Relaxed structures from a DFT study of a free-standing 0.43 nm thick (110) film of Mo3Si (Pm-3n); 5 atomic layers, both faces Si-terminated

They can include metastable forms, forms that only their symmetry keeps from distorting, and reference structures, such as a clean host or a free molecule. Many lattices were held, and may come from another functional.

A film (6 Mo and 4 Si atoms), relaxed in PBEsol:
10
Lattice="4.8891 0 0 0 6.9143 0 0 0 18.5" pbc="T T F"
Si 0 0.054 7.799
Si 2.445 3.403 7.799
Mo 2.445 0.908 8.306
Mo 0 2.55 8.306
Mo 1.222 5.186 9.25
Mo 3.667 5.186 9.25
Mo 0 0.908 10.194
Mo 2.445 2.55 10.194
Si 2.445 0.054 10.701
Si 0 3.403 10.701

A film (6 Mo and 4 Si atoms), relaxed in r2SCAN:
10
Lattice="4.8891 0 0 0 6.9143 0 0 0 18.5" pbc="T T F"
Si 0 0.059 7.788
Si 2.445 3.398 7.788
Mo 2.445 0.896 8.295
Mo 0 2.561 8.295
Mo 1.222 5.186 9.25
Mo 3.667 5.186 9.25
Mo 0 0.896 10.205
Mo 2.445 2.561 10.205
Si 2.445 0.059 10.712
Si 0 3.398 10.712
